Relaxed structures: ScOBr on GaSe

In the stack, the two sheets are strained by up to about 3% to share a cell.

The stack (Br20Ga24O20Sc20Se24), relaxed in r2SCAN+rVV10:
108
Lattice="7.3046 0 0 0 19.6191 0 0 0 28.2259" pbc="T T F"
Se 0 2.168 6.988
Se 3.653 2.168 6.988
Se 1.826 5.437 6.988
Se 5.479 5.437 6.988
Se 0 8.708 6.986
Se 3.653 8.708 6.986
Se 1.826 11.977 6.987
Se 5.479 11.977 6.987
Se 0 15.248 6.986
Se 3.653 15.248 6.986
Se 1.826 18.517 6.988
Se 5.479 18.517 6.988
Ga 0 0.012 8.166
Ga 3.652 0.012 8.166
Ga 1.827 3.281 8.166
Ga 5.479 3.281 8.166
Ga 0 6.552 8.165
Ga 3.652 6.552 8.165
Ga 1.827 9.821 8.165
Ga 5.479 9.821 8.165
Ga 0 13.091 8.164
Ga 3.652 13.091 8.164
Ga 1.827 16.36 8.165
Ga 5.479 16.36 8.165
Ga 0 0.012 10.594
Ga 3.652 0.012 10.594
Ga 1.827 3.281 10.596
Ga 5.479 3.281 10.596
Ga 0 6.553 10.592
Ga 3.652 6.553 10.592
Ga 1.827 9.819 10.591
Ga 5.479 9.819 10.591
Ga 0 13.093 10.587
Ga 3.652 13.093 10.587
Ga 1.827 16.359 10.592
Ga 5.479 16.359 10.592
Se 0.001 2.169 11.782
Se 3.653 2.169 11.782
Se 1.825 5.441 11.774
Se 5.478 5.441 11.774
Se 0.002 8.71 11.777
Se 3.654 8.71 11.777
Se 1.824 11.978 11.761
Se 5.476 11.978 11.761
Se 0.002 15.246 11.776
Se 3.654 15.246 11.776
Se 1.825 18.514 11.773
Se 5.478 18.514 11.773
Br 2.137 0.175 15.434
Br 5.79 0.175 15.434
Br 2.137 4.089 15.433
Br 5.789 4.089 15.433
Br 2.134 8.016 15.43
Br 5.786 8.016 15.43
Br 2.14 11.941 15.445
Br 5.792 11.941 15.445
Br 2.133 15.868 15.43
Br 5.786 15.868 15.43
Sc 0.31 0.171 17.394
Sc 3.962 0.171 17.394
Sc 0.31 4.093 17.394
Sc 3.962 4.094 17.394
Sc 0.309 8.018 17.394
Sc 3.962 8.018 17.394
Sc 0.309 11.942 17.399
Sc 3.962 11.942 17.399
Sc 0.309 15.865 17.394
Sc 3.962 15.865 17.394
O 0.31 2.132 18.062
O 3.962 2.132 18.062
O 0.31 6.056 18.061
O 3.963 6.056 18.061
O 0.309 9.979 18.062
O 3.961 9.979 18.062
O 0.31 13.904 18.062
O 3.962 13.904 18.062
O 0.309 17.827 18.061
O 3.962 17.827 18.061
O 2.137 0.17 18.58
O 5.789 0.17 18.58
O 2.137 4.094 18.58
O 5.789 4.094 18.58
O 2.136 8.018 18.579
O 5.788 8.018 18.579
O 2.137 11.942 18.583
O 5.789 11.942 18.583
O 2.136 15.865 18.579
O 5.788 15.865 18.579
Sc 2.135 2.132 19.245
Sc 5.787 2.132 19.245
Sc 2.135 6.056 19.245
Sc 5.788 6.056 19.245
Sc 2.136 9.979 19.246
Sc 5.788 9.979 19.246
Sc 2.136 13.904 19.246
Sc 5.788 13.904 19.246
Sc 2.135 17.827 19.245
Sc 5.788 17.827 19.245
Br 0.31 2.132 21.204
Br 3.962 2.132 21.204
Br 0.31 6.056 21.204
Br 3.962 6.056 21.204
Br 0.31 9.979 21.204
Br 3.962 9.979 21.204
Br 0.31 13.904 21.204
Br 3.963 13.904 21.204
Br 0.31 17.828 21.204
Br 3.962 17.828 21.204
